Relaxed structures from a DFT study of Si2H6 adsorbed on Mo(110), with half a layer of O in threefold hollows (2×1)

They can include metastable forms and reference structures, such as a clean host or a free molecule. Learned potentials proposed many of the starting structures, and made any amorphous part.

A slab (H6Mo64O8Si2), relaxed in r2SCAN+rVV10 with the first 32 atoms held:
80
Lattice="10.8912 0 0 -3.6304 10.2683 0 0 0 29" pbc="T T F"
Mo 0.908 1.284 5
Mo 3.63 1.284 5
Mo 6.353 1.284 5
Mo 9.076 1.284 5
Mo 0 3.851 5
Mo 2.723 3.851 5
Mo 5.446 3.851 5
Mo 8.168 3.851 5
Mo -0.908 6.418 5
Mo 1.815 6.418 5
Mo 4.538 6.418 5
Mo 7.261 6.418 5
Mo -1.815 8.985 5
Mo 0.908 8.985 5
Mo 3.63 8.985 5
Mo 6.353 8.985 5
Mo 0 0 7.223
Mo 2.723 0 7.223
Mo 5.446 0 7.223
Mo 8.168 0 7.223
Mo -0.908 2.567 7.223
Mo 1.815 2.567 7.223
Mo 4.538 2.567 7.223
Mo 7.261 2.567 7.223
Mo -1.815 5.134 7.223
Mo 0.908 5.134 7.223
Mo 3.63 5.134 7.223
Mo 6.353 5.134 7.223
Mo -2.723 7.701 7.223
Mo 0 7.701 7.223
Mo 2.723 7.701 7.223
Mo 5.446 7.701 7.223
Mo 3.616 1.295 9.434
Mo 9.048 1.287 9.419
Mo 8.152 3.854 9.411
Mo 7.242 6.436 9.407
Mo 0.897 8.999 9.426
Mo 6.343 9.016 9.42
Mo 0.91 1.298 9.479
Mo 6.346 1.288 9.486
Mo -0.02 3.849 9.465
Mo 2.699 3.88 9.461
Mo 5.429 3.866 9.49
Mo -0.902 6.422 9.48
Mo 1.802 6.419 9.462
Mo 4.546 6.431 9.476
Mo -1.821 8.994 9.475
Mo 3.623 8.986 9.484
Mo 5.347 0.058 11.642
Mo 10.78 0.093 11.622
Mo 4.448 2.625 11.634
Mo 9.883 2.66 11.604
Mo 8.938 5.243 11.571
Mo 8.079 7.788 11.604
Mo 1.808 2.539 11.697
Mo 7.287 2.517 11.691
Mo 3.519 5.138 11.744
Mo 6.393 5.101 11.676
Mo 0.006 7.673 11.682
Mo 5.472 7.674 11.652
Mo 2.612 7.781 11.653
Mo -0.88 10.239 11.695
Mo 4.564 10.235 11.692
Mo 0.938 5.143 11.814
O 1.323 0.901 12.802
O 6.748 0.9 12.814
O 0.351 3.401 12.845
O 5.884 3.464 12.81
O 5.085 6.103 12.815
O -1.397 8.618 12.816
O 4.061 8.608 12.805
O -0.598 6.008 13.059
H 3.607 4.483 13.641
Si 2.352 5.328 14.042
Si -0.986 6.096 14.693
H 2.815 6.525 14.794
H -2.294 6.775 14.815
H 1.693 4.392 14.99
H -1.064 4.715 15.211
H 0.091 6.872 15.351

A slab (H6Mo64O8Si2), relaxed in rev-vdW-DF2 with the first 32 atoms held:
80
Lattice="10.9054 0 0 -3.6351 10.2817 0 0 0 29.0377" pbc="T T F"
Mo 0.909 1.286 5.007
Mo 3.635 1.286 5.007
Mo 6.361 1.286 5.007
Mo 9.088 1.286 5.007
Mo 0 3.856 5.007
Mo 2.727 3.856 5.007
Mo 5.453 3.856 5.007
Mo 8.179 3.856 5.007
Mo -0.909 6.426 5.007
Mo 1.817 6.426 5.007
Mo 4.544 6.426 5.007
Mo 7.27 6.426 5.007
Mo -1.817 8.997 5.007
Mo 0.909 8.997 5.007
Mo 3.635 8.997 5.007
Mo 6.361 8.997 5.007
Mo 0 0 7.232
Mo 2.727 0 7.232
Mo 5.453 0 7.232
Mo 8.179 0 7.232
Mo -0.909 2.57 7.232
Mo 1.817 2.57 7.232
Mo 4.544 2.57 7.232
Mo 7.27 2.57 7.232
Mo -1.817 5.141 7.232
Mo 0.909 5.141 7.232
Mo 3.635 5.141 7.232
Mo 6.361 5.141 7.232
Mo -2.727 7.711 7.232
Mo 0 7.711 7.232
Mo 2.727 7.711 7.232
Mo 5.453 7.711 7.232
Mo 9.069 1.304 9.418
Mo 8.155 3.862 9.416
Mo 7.251 6.453 9.418
Mo 6.341 9.024 9.424
Mo 0.905 1.291 9.489
Mo 3.623 1.3 9.459
Mo 6.331 1.299 9.509
Mo -0.004 3.86 9.478
Mo 2.736 3.865 9.476
Mo 5.431 3.886 9.498
Mo -0.921 6.433 9.481
Mo 1.82 6.431 9.462
Mo 4.529 6.462 9.501
Mo -1.823 9.006 9.492
Mo 0.897 9.004 9.456
Mo 3.635 9.02 9.478
Mo 10.783 0.073 11.629
Mo 9.848 2.638 11.621
Mo 8.947 5.221 11.611
Mo 8.052 7.797 11.627
Mo 5.345 0.088 11.667
Mo 1.756 2.531 11.681
Mo 7.281 2.525 11.683
Mo 0.842 5.088 11.671
Mo 6.363 5.101 11.664
Mo -0.026 7.686 11.698
Mo 5.441 7.665 11.674
Mo 2.579 7.758 11.733
Mo 4.543 10.226 11.681
Mo -0.913 10.252 11.708
Mo 4.408 2.594 11.786
Mo 3.487 5.178 11.849
O 1.287 0.89 12.832
O 6.785 0.888 12.839
O 0.334 3.457 12.822
O -0.569 6.043 12.811
O -1.442 8.616 12.83
O 6.029 3.509 12.867
O 5.13 6.087 12.891
O 4.125 8.645 12.858
H 1.711 7.744 13.396
H 4.079 2.133 13.588
Si 2.45 6.275 13.935
Si 3.498 3.638 13.994
H 2.217 3.184 14.622
H 1.204 5.834 14.633
H 3.423 6.76 14.962
H 4.485 3.975 15.065

A slab (H6Mo64O8Si2), relaxed in vdW-DF2 with the first 32 atoms held:
80
Lattice="11.1831 0 0 -3.7277 10.5435 0 0 0 29.7772" pbc="T T F"
Mo 0.932 1.318 5.134
Mo 3.727 1.318 5.134
Mo 6.523 1.318 5.134
Mo 9.319 1.318 5.134
Mo 0 3.954 5.134
Mo 2.796 3.954 5.134
Mo 5.592 3.954 5.134
Mo 8.387 3.954 5.134
Mo -0.932 6.59 5.134
Mo 1.864 6.59 5.134
Mo 4.66 6.59 5.134
Mo 7.456 6.59 5.134
Mo -1.864 9.226 5.134
Mo 0.932 9.226 5.134
Mo 3.727 9.226 5.134
Mo 6.523 9.226 5.134
Mo 0 0 7.417
Mo 2.796 0 7.417
Mo 5.592 0 7.417
Mo 8.387 0 7.417
Mo -0.932 2.636 7.417
Mo 1.864 2.636 7.417
Mo 4.66 2.636 7.417
Mo 7.456 2.636 7.417
Mo -1.864 5.272 7.417
Mo 0.932 5.272 7.417
Mo 3.727 5.272 7.417
Mo 6.523 5.272 7.417
Mo -2.796 7.907 7.417
Mo 0 7.907 7.417
Mo 2.796 7.907 7.417
Mo 5.592 7.907 7.417
Mo 0.933 1.326 9.73
Mo 3.718 1.334 9.701
Mo 9.3 1.34 9.655
Mo -0.001 3.961 9.721
Mo 2.812 3.966 9.719
Mo 8.365 3.963 9.656
Mo -0.939 6.597 9.72
Mo 1.876 6.594 9.709
Mo 7.437 6.619 9.655
Mo -1.867 9.238 9.731
Mo 0.923 9.234 9.691
Mo 3.729 9.248 9.726
Mo 6.504 9.258 9.662
Mo 6.496 1.334 9.752
Mo 5.566 3.987 9.752
Mo 4.647 6.628 9.756
Mo 11.042 0.069 11.922
Mo 10.085 2.7 11.919
Mo 9.163 5.351 11.906
Mo 8.24 7.992 11.919
Mo 5.465 0.082 11.958
Mo 1.815 2.573 11.969
Mo 7.486 2.583 11.982
Mo 0.885 5.199 11.973
Mo 6.543 5.229 11.963
Mo -0.021 7.862 11.977
Mo 2.621 7.946 12.043
Mo 5.603 7.855 11.974
Mo -0.916 10.492 12.006
Mo 4.681 10.485 11.981
Mo 4.496 2.653 12.092
Mo 3.533 5.294 12.214
O 1.316 0.895 13.122
O 6.938 0.9 13.13
O 0.346 3.52 13.119
O -0.571 6.182 13.105
O -1.478 8.817 13.12
O 4.237 8.869 13.146
O 6.188 3.595 13.156
O 5.269 6.244 13.192
H 1.931 7.889 13.859
H 4.179 2.269 13.995
Si 3.655 3.717 14.427
Si 2.531 6.469 14.373
H 2.395 3.319 15.103
H 1.314 6.01 15.084
H 4.664 4.1 15.44
H 3.541 6.891 15.372

A slab (H6Mo64O8Si2), relaxed in RPBE with the first 32 atoms held:
80
Lattice="10.9969 0 0 -3.6656 10.3679 0 0 0 29.2813" pbc="T T F"
Mo 0.917 1.297 5.048
Mo 3.665 1.297 5.048
Mo 6.415 1.297 5.048
Mo 9.164 1.297 5.048
Mo 0 3.888 5.048
Mo 2.749 3.888 5.048
Mo 5.499 3.888 5.048
Mo 8.247 3.888 5.048
Mo -0.917 6.48 5.048
Mo 1.833 6.48 5.048
Mo 4.582 6.48 5.048
Mo 7.331 6.48 5.048
Mo -1.833 9.072 5.048
Mo 0.917 9.072 5.048
Mo 3.665 9.072 5.048
Mo 6.415 9.072 5.048
Mo 0 0 7.293
Mo 2.749 0 7.293
Mo 5.499 0 7.293
Mo 8.247 0 7.293
Mo -0.917 2.592 7.293
Mo 1.833 2.592 7.293
Mo 4.582 2.592 7.293
Mo 7.331 2.592 7.293
Mo -1.833 5.184 7.293
Mo 0.917 5.184 7.293
Mo 3.665 5.184 7.293
Mo 6.415 5.184 7.293
Mo -2.749 7.776 7.293
Mo 0 7.776 7.293
Mo 2.749 7.776 7.293
Mo 5.499 7.776 7.293
Mo 3.654 1.311 9.543
Mo 9.145 1.315 9.495
Mo 8.223 3.895 9.493
Mo 1.837 6.484 9.547
Mo 7.312 6.508 9.495
Mo 0.907 9.079 9.54
Mo 6.395 9.101 9.501
Mo 0.914 1.303 9.569
Mo 6.383 1.31 9.591
Mo -0.003 3.893 9.559
Mo 2.759 3.897 9.562
Mo 5.477 3.921 9.58
Mo -0.927 6.487 9.559
Mo 4.568 6.517 9.583
Mo -1.836 9.082 9.571
Mo 3.666 9.095 9.56
Mo 10.876 0.073 11.716
Mo 9.931 2.66 11.707
Mo 9.026 5.266 11.697
Mo 8.125 7.865 11.714
Mo 5.393 0.09 11.764
Mo 1.77 2.544 11.783
Mo 7.342 2.543 11.777
Mo 0.85 5.122 11.775
Mo 6.421 5.141 11.758
Mo -0.025 7.742 11.796
Mo 5.491 7.729 11.767
Mo 2.602 7.814 11.844
Mo -0.921 10.331 11.806
Mo 4.583 10.308 11.774
Mo 4.442 2.619 11.895
Mo 3.515 5.221 11.965
O 1.296 0.884 12.935
O 6.846 0.89 12.941
O 0.332 3.47 12.926
O -0.576 6.082 12.915
O -1.449 8.678 12.934
O 6.102 3.54 12.975
O 5.199 6.143 12.997
O 4.178 8.721 12.963
H 1.77 7.801 13.527
H 4.114 2.166 13.703
Si 3.539 3.676 14.123
Si 2.489 6.33 14.068
H 2.273 3.215 14.779
H 1.244 5.908 14.785
H 3.454 6.813 15.107
H 4.529 3.994 15.201
